Relaxed structures from a DFT study of these cases, among others:
- the (100) surface of MoSi2 (I4/mmm)
- the (001) surface of MoSi2 (I4/mmm)
- the (102) surface of MoSi2 (I4/mmm)
- the (101) surface of MoSi2 (I4/mmm)
- the (211) surface of MoSi2 (I4/mmm)
- the (112) surface of MoSi2 (I4/mmm)
- the (110) surface of MoSi2 (I4/mmm)
- the (103) surface of MoSi2 (I4/mmm)

They can include metastable forms and reference structures, such as a clean host or a free molecule. Learned potentials proposed many of the starting structures, and made any amorphous part.

A slab (4 Mo and 8 Si atoms), relaxed in rev-vdW-DF2 with the first 2 atoms held:
12
Lattice="3.2152 0 0 0 3.2152 0 0 0 28" pbc="T T F"
Si 0 0 12.523
Si 1.608 1.608 13.867
Si 1.608 1.608 6.083
Mo 0 0 7.325
Si 1.608 1.608 8.601
Si 0 0 9.915
Mo 1.607 1.608 11.227
Mo 0 0 15.163
Si 1.608 1.608 16.475
Si 0 0 17.788
Mo 1.607 1.608 19.065
Si 0 0 20.307

A slab (5 Mo and 8 Si atoms), relaxed in rev-vdW-DF2 with the first 3 atoms held:
13
Lattice="3.2152 0 0 0 3.2152 0 0 0 29" pbc="T T F"
Si 0 0 12.572
Mo 1.608 1.608 13.867
Si 0 0 15.162
Mo 1.607 1.607 6.098
Si 0 3.215 7.231
Si 1.608 1.607 8.599
Mo 0 3.215 9.934
Si 1.608 1.607 11.22
Si 1.608 1.608 16.514
Mo 0 0 17.8
Si 1.608 1.608 19.135
Si 0 0 20.502
Mo 1.608 1.608 21.636

A slab (3 Mo and 8 Si atoms), relaxed in rev-vdW-DF2 with the first 3 atoms held:
11
Lattice="3.2152 0 0 0 3.2152 0 0 0 27" pbc="T T F"
Si 0 0 11.277
Mo 1.608 1.608 12.572
Si 0 0 13.867
Si 0.002 0.003 5.962
Si 1.61 1.61 7.292
Mo 0.003 0.002 8.62
Si 1.609 1.609 9.928
Si 1.608 1.608 15.216
Mo 0.001 0.001 16.524
Si 1.608 1.609 17.852
Si 0 0.001 19.182

A slab (5 Mo and 10 Si atoms), relaxed in rev-vdW-DF2 with the first 3 atoms held:
15
Lattice="3.2152 0 0 -1.6076 4.2493 0 0 0 27" pbc="T T F"
Si 1.608 2.991 11.953
Mo 0 1.184 12.951
Si 0 3.626 13.949
Si 0 1.084 6.139
Mo 0 3.558 7.073
Si 1.607 1.783 7.961
Si 1.608 4.197 8.961
Mo 0 2.386 9.995
Si 1.608 0.577 10.967
Si 1.608 1.791 14.935
Mo 1.608 4.232 15.906
Si 0 2.42 16.94
Si 1.608 0.585 17.941
Mo 1.608 3.059 18.829
Si 0 1.285 19.762

A slab (6 Mo and 10 Si atoms), relaxed in rev-vdW-DF2 with the first 2 atoms held:
16
Lattice="3.2152 0 0 -1.6076 4.2493 0 0 0 28" pbc="T T F"
Si 1.608 0.594 12.951
Si 1.608 2.991 13.93
Mo 1.608 0.557 6.144
Si 1.608 2.944 6.941
Si 0 1.162 7.957
Mo 0 3.583 9.006
Si 1.608 1.782 9.962
Si 1.608 4.199 10.952
Mo 0 2.394 11.958
Mo 0 1.19 14.923
Si 0 3.634 15.929
Si 1.608 1.801 16.919
Mo -1.608 4.249 17.875
Si 0 2.421 18.924
Si 1.608 0.638 19.939
Mo 1.608 3.026 20.736

A slab (4 Mo and 10 Si atoms), relaxed in rev-vdW-DF2 with the first 2 atoms held:
14
Lattice="3.2152 0 0 -1.6076 4.2493 0 0 0 26" pbc="T T F"
Si 1.608 0.594 11.953
Si 1.608 2.991 12.932
Si 1.607 3.327 5.783
Si 0 1.183 6.961
Mo 0 3.572 8.038
Si 1.608 1.767 8.941
Si 1.608 4.207 9.95
Mo 0 2.392 10.968
Mo 0 1.192 13.917
Si 0 3.627 14.935
Si 1.608 1.818 15.944
Mo 0 0.013 16.847
Si 0 2.402 17.924
Si 1.608 0.259 19.101

A slab (7 Mo and 14 Si atoms), relaxed in rev-vdW-DF2 with the first 3 atoms held:
21
Lattice="4.5432 0 0 -2.2754 3.9367 0 0 0 27" pbc="T T F"
Si 1.121 0.648 12.821
Mo -1.138 1.968 12.821
Si 1.147 3.289 12.821
Si 2.304 1.331 5.999
Si -0.032 2.607 5.998
Mo 0.003 0 6.098
Si 1.12 0.647 8.254
Mo -1.136 1.969 8.301
Si 1.152 3.291 8.254
Si 2.28 1.317 10.546
Si -0.01 2.62 10.546
Mo 0.001 0 10.555
Si 2.279 1.317 15.095
Si -0.011 2.619 15.095
Mo -2.275 3.936 15.087
Mo -1.138 1.968 17.34
Si 1.118 0.646 17.387
Si 1.15 3.29 17.387
Mo 2.268 3.936 19.544
Si 2.302 1.33 19.643
Si -0.034 2.606 19.642

A slab (7 Mo and 14 Si atoms), relaxed in rev-vdW-DF2 with the first 3 atoms held:
21
Lattice="3.2152 0 0 -1.6076 6.2235 0 0 0 26" pbc="T T F"
Si 1.608 0.383 12.122
Mo 0 2.447 12.109
Si 1.608 4.511 12.096
Si -0.001 1.669 5.973
Mo 1.607 3.705 6.11
Si -0.001 5.67 6.052
Mo 1.607 1.175 8.024
Si 0 3.264 8.023
Si 1.607 5.335 8.043
Si 0 0.766 10.054
Si 1.607 2.856 10.081
Mo 0 4.925 10.089
Si 1.608 2.038 14.137
Mo 1.608 6.193 14.129
Si 0 4.128 14.164
Si 0 1.63 16.195
Mo 1.608 3.719 16.195
Si 0 5.783 16.176
Mo 1.608 1.189 18.108
Si 0 3.226 18.245
Si 1.608 5.447 18.166

A slab (7 Mo and 14 Si atoms), relaxed in rev-vdW-DF2 with the first 5 atoms held:
21
Lattice="4.5432 0 0 0 4.547 0 0 0 27" pbc="T T F"
Si 1.185 2.273 11.233
Si 0.021 0 11.905
Mo 3.444 2.273 12.553
Si 2.323 0 13.201
Si 1.159 2.273 13.873
Si 0.785 2.273 5.926
Mo 0.109 0 6.739
Si 3.456 2.273 7.367
Si 2.328 0 7.863
Mo 1.183 2.273 8.646
Si 0.062 0 9.26
Si 3.448 2.273 9.93
Mo 2.316 0 10.585
Mo 0.027 0 14.521
Si 3.439 2.273 15.176
Si 2.281 0 15.846
Mo 1.161 2.273 16.46
Si 0.015 0 17.244
Si 3.431 2.273 17.739
Mo 2.235 4.546 18.367
Si 1.558 2.273 19.18

A slab (8 Mo and 14 Si atoms), relaxed in rev-vdW-DF2 with the first 4 atoms held:
22
Lattice="4.5432 0 0 0 4.547 0 0 0 27" pbc="T T F"
Mo 2.306 0 11.905
Si 1.185 2.273 12.553
Si 0.021 0 13.226
Mo 3.444 2.273 13.873
Mo 3.458 2.275 6.171
Si 2.419 0.001 6.674
Si 1.168 2.277 7.24
Mo 0.05 0.002 8.003
Si 3.457 2.276 8.627
Si 2.31 0.002 9.258
Mo 1.187 2.275 9.941
Si 0.052 0.001 10.567
Si 3.446 2.274 11.262
Si 2.302 0 14.517
Si 1.154 2.274 15.212
Mo 0.018 0.001 15.838
Si 3.439 2.274 16.521
Si 2.292 0.002 17.15
Mo 1.156 2.276 17.775
Si 0.037 0.002 18.538
Si 3.329 2.276 19.105
Mo 2.29 0.003 19.607

A slab (6 Mo and 14 Si atoms), relaxed in rev-vdW-DF2 with the first 4 atoms held:
20
Lattice="4.5432 0 0 0 4.547 0 0 0 26" pbc="T T F"
Mo 2.306 0 11.257
Si 1.185 2.273 11.905
Si 0.021 0 12.578
Mo 3.444 2.273 13.226
Si 2.391 0.004 6.199
Si 1.182 2.274 6.689
Mo 0.074 0 7.359
Si 3.436 2.274 7.787
Si 2.327 0 8.691
Mo 1.174 2.274 9.29
Si 0.046 0 9.919
Si 3.43 2.273 10.573
Si 2.319 0 13.91
Si 1.16 2.274 14.564
Mo 0.033 0 15.193
Si 3.423 2.274 15.792
Si 2.314 4.546 16.695
Mo 1.133 2.274 17.124
Si 0.025 4.541 17.794
Si 3.359 2.249 18.284

A slab (9 Mo and 18 Si atoms), relaxed in rev-vdW-DF2 with the first 3 atoms held:
27
Lattice="3.2152 0 0 0 7.8669 0 0 0 26" pbc="T T F"
Mo 0 0 12.431
Si 0 2.639 12.431
Si 0 5.228 12.431
Si 0 2.554 6.048
Si 0 5.313 6.048
Mo 0 0 6.142
Si 1.608 1.302 7.581
Mo 1.608 3.934 7.631
Si 1.608 6.566 7.581
Mo 0 0 9.245
Si 0 2.626 9.206
Si 0 5.241 9.206
Si 1.608 1.301 10.825
Mo 1.608 3.933 10.825
Si 1.608 6.567 10.825
Si 1.608 1.301 14.036
Mo 1.608 3.934 14.036
Si 1.608 6.567 14.036
Mo 0 0 15.616
Si 0 2.626 15.655
Si 0 5.241 15.654
Mo 1.608 3.934 17.23
Si 1.607 1.302 17.279
Si 1.607 6.566 17.28
Mo 3.215 0.001 18.719
Si 3.215 2.554 18.813
Si 3.215 5.313 18.813

A slab (9 Mo and 18 Si atoms), relaxed in rev-vdW-DF2 with the first 5 atoms held:
27
Lattice="4.5432 0 0 -3.4131 6.3277 0 0 0 26" pbc="T T F"
Si 3.407 1.838 11.192
Si 1.106 3.047 11.658
Mo -1.153 4.279 12.132
Si 1.132 5.512 12.607
Si 2.244 0.393 13.072
Si 3.346 1.168 6.101
Mo 1.056 2.235 6.602
Si -1.157 3.508 6.985
Si 1.073 4.647 7.43
Mo -1.152 5.923 7.917
Si -0.003 0.8 8.308
Si 2.245 2.05 8.833
Mo -0.023 3.267 9.34
Si -2.285 4.491 9.78
Si -0.035 5.708 10.216
Mo 1.123 0.603 10.718
Mo -0.016 1.629 13.547
Si 2.272 2.851 14.048
Si -0.022 4.068 14.485
Mo -2.284 5.293 14.924
Si 3.404 0.182 15.432
Si 1.109 1.432 15.956
Mo -1.156 2.637 16.348
Si 1.162 3.912 16.834
Si -1.151 5.052 17.28
Mo -3.364 6.325 17.662
Si 2.303 1.065 18.164

A slab (10 Mo and 18 Si atoms), relaxed in rev-vdW-DF2 with the first 6 atoms held:
28
Lattice="4.5432 0 0 -3.4131 6.3277 0 0 0 26" pbc="T T F"
Si -0.032 5.701 11.183
Mo 1.123 0.606 11.658
Si 3.407 1.838 12.132
Si 1.106 3.047 12.598
Mo -1.153 4.279 13.072
Si 1.132 5.512 13.547
Mo -0.039 4.92 6.158
Si -2.301 6.072 6.512
Si 3.368 0.986 6.977
Mo 1.113 2.208 7.482
Si -1.187 3.467 7.8
Si 1.104 4.675 8.334
Mo -1.17 5.913 8.884
Si -0.018 0.815 9.285
Si 2.239 2.034 9.744
Mo -0.027 3.256 10.244
Si -2.289 4.481 10.716
Si 2.259 0.404 14.014
Mo -0.004 1.629 14.486
Si 2.273 2.851 14.986
Si -0.013 4.069 15.445
Mo -2.274 5.3 15.846
Si 3.408 0.21 16.396
Si 1.156 1.418 16.93
Mo -1.145 2.677 17.249
Si 1.145 3.899 17.753
Si -1.143 5.141 18.218
Mo 1.138 6.293 18.572

A slab (9 Mo and 20 Si atoms), relaxed in rev-vdW-DF2 with the first 5 atoms held:
29
Lattice="4.5432 0 0 -3.4131 6.3277 0 0 0 27" pbc="T T F"
Si -2.274 4.492 11.658
Si -0.032 5.701 12.123
Mo 1.123 0.606 12.598
Si 3.407 1.838 13.072
Si 1.106 3.047 13.538
Si 0.147 2.532 5.848
Si 2.227 3.673 6.499
Mo -0.041 4.879 7.073
Si -2.281 6.12 7.463
Si 3.384 0.995 7.76
Mo 1.107 2.238 8.37
Si -1.159 3.462 8.809
Si 1.092 4.705 9.301
Mo -1.168 5.918 9.809
Si -0.019 0.821 10.22
Si 2.241 2.024 10.697
Mo -0.014 3.257 11.181
Mo -1.154 4.281 14.014
Si 1.134 5.515 14.499
Si 2.264 0.39 14.976
Mo 0 1.621 15.387
Si 2.283 2.834 15.895
Si -0.009 4.077 16.387
Mo -2.275 5.301 16.826
Si 3.404 0.216 17.435
Si 1.113 1.418 17.733
Mo -1.127 2.66 18.123
Si 1.148 3.866 18.697
Si -1.316 5.006 19.347

A slab (11 Mo and 22 Si atoms), relaxed in rev-vdW-DF2 with the first 9 atoms held:
33
Lattice="4.5432 0 0 -3.4055 7.0989 0 0 0 26" pbc="T T F"
Si 1.185 3.451 11.043
Mo 2.306 1.087 11.051
Si 0.021 5.822 11.059
Si 0.021 1.453 12.32
Mo -1.1 3.817 12.312
Si -2.221 6.181 12.304
Si 2.323 1.812 13.565
Si 1.159 4.183 13.581
Mo 0.038 6.547 13.573
Si 1.164 2.086 6.03
Mo 0.052 4.391 6.124
Si -1.034 6.735 6.157
Si -1.075 2.357 7.154
Si -2.251 4.729 7.168
Mo 0.056 0.007 7.311
Mo 1.183 2.707 8.542
Si 0.034 5.073 8.522
Si 2.314 0.366 8.55
Si 0.044 0.721 9.77
Si -1.113 3.086 9.76
Mo -2.239 5.454 9.793
Mo 0.039 2.18 14.831
Si -1.086 4.547 14.863
Si -2.243 6.913 14.854
Si 3.435 0.168 16.073
Si 2.31 2.56 16.102
Mo 1.16 4.927 16.082
Mo 1.15 0.528 17.313
Si 0.052 2.904 17.456
Si -1.125 5.277 17.47
Si 3.378 0.898 18.467
Mo 2.292 3.242 18.5
Si 1.179 5.548 18.594

A slab (10 Mo and 20 Si atoms), relaxed in rev-vdW-DF2 with the first 6 atoms held:
30
Lattice="3.2152 0 0 0 10.1607 0 0 0 26" pbc="T T F"
Si 0 6.042 10.979
Mo 1.608 4.022 11.404
Si 0 2.002 11.829
Si 1.608 10.105 12.223
Mo 0 8.085 12.649
Si 1.608 6.065 13.074
Si 0 10.034 6.104
Mo 1.608 8.104 6.526
Si 0 6.103 6.813
Si 1.606 3.91 7.319
Mo 3.215 1.962 7.717
Si 1.607 10.135 8.05
Si 0 8.086 8.483
Mo 1.608 6.016 8.896
Si 0 4.017 9.329
Si 1.607 1.972 9.719
Mo 0 10.104 10.179
Si 1.608 8.088 10.58
Si 0 4.02 13.473
Mo 1.608 2.003 13.874
Si 0 10.136 14.334
Si 1.608 8.091 14.724
Mo 0 6.092 15.156
Si 1.608 4.022 15.569
Si 0 1.973 16.003
Mo 1.608 10.147 16.336
Si 0.001 8.198 16.734
Si 1.608 6.005 17.239
Mo 0 4.005 17.527
Si 1.608 2.075 17.949

A slab (11 Mo and 20 Si atoms), relaxed in rev-vdW-DF2 with the first 7 atoms held:
31
Lattice="3.2152 0 0 0 10.1607 0 0 0 26" pbc="T T F"
Mo 0 10.12 10.979
Si 1.608 8.1 11.404
Si 0 6.042 11.798
Mo 1.608 4.022 12.223
Si 0 2.002 12.649
Si 1.608 10.105 13.043
Mo 0 8.085 13.468
Mo 0 4.015 6.155
Si 1.607 2.04 6.406
Si 0.001 10.018 6.875
Mo 1.608 8.094 7.324
Si 0 6.06 7.571
Si 1.608 4.063 8.039
Mo 0 1.948 8.461
Si 1.608 10.091 8.898
Si 0 8.052 9.303
Mo 1.608 6.034 9.758
Si 0 4.021 10.145
Si 1.608 1.969 10.548
Si 1.608 6.076 13.899
Si 0 4.024 14.302
Mo 1.608 2.011 14.689
Si 0 10.153 15.144
Si 1.608 8.114 15.549
Mo 0 6.096 15.986
Si 1.607 3.981 16.408
Si 3.215 1.984 16.876
Mo 1.607 10.11 17.123
Si 3.214 8.186 17.572
Si 1.608 6.003 18.041
Mo 0 4.029 18.292

A slab (10 Mo and 22 Si atoms), relaxed in rev-vdW-DF2 with the first 6 atoms held:
32
Lattice="3.2152 0 0 0 10.1607 0 0 0 26" pbc="T T F"
Si 1.608 1.979 11.373
Mo 0 10.12 11.798
Si 1.608 8.1 12.223
Si 0 6.042 12.618
Mo 1.608 4.022 13.043
Si 0 2.002 13.468
Si 0 8.214 5.924
Si 1.608 6.039 6.51
Mo 0 4.081 6.9
Si 1.608 2.025 7.146
Si 0 10.077 7.551
Mo 1.608 8.028 8.133
Si 0 6.043 8.499
Si 1.608 4.002 8.865
Mo 0 1.968 9.292
Si 1.608 10.114 9.677
Si 0 8.076 10.142
Mo 1.608 6.032 10.581
Si 0 4.015 10.973
Si 1.608 10.127 13.868
Mo 0 8.11 14.26
Si 1.608 6.066 14.699
Si 0 4.028 15.164
Mo 1.608 2.013 15.55
Si 0 10.14 15.976
Si 1.608 8.099 16.342
Mo 0 6.114 16.708
Si 1.608 4.065 17.289
Si 0 1.956 17.695
Mo 1.608 10.061 17.941
Si 0 8.103 18.332
Si 1.608 5.928 18.917
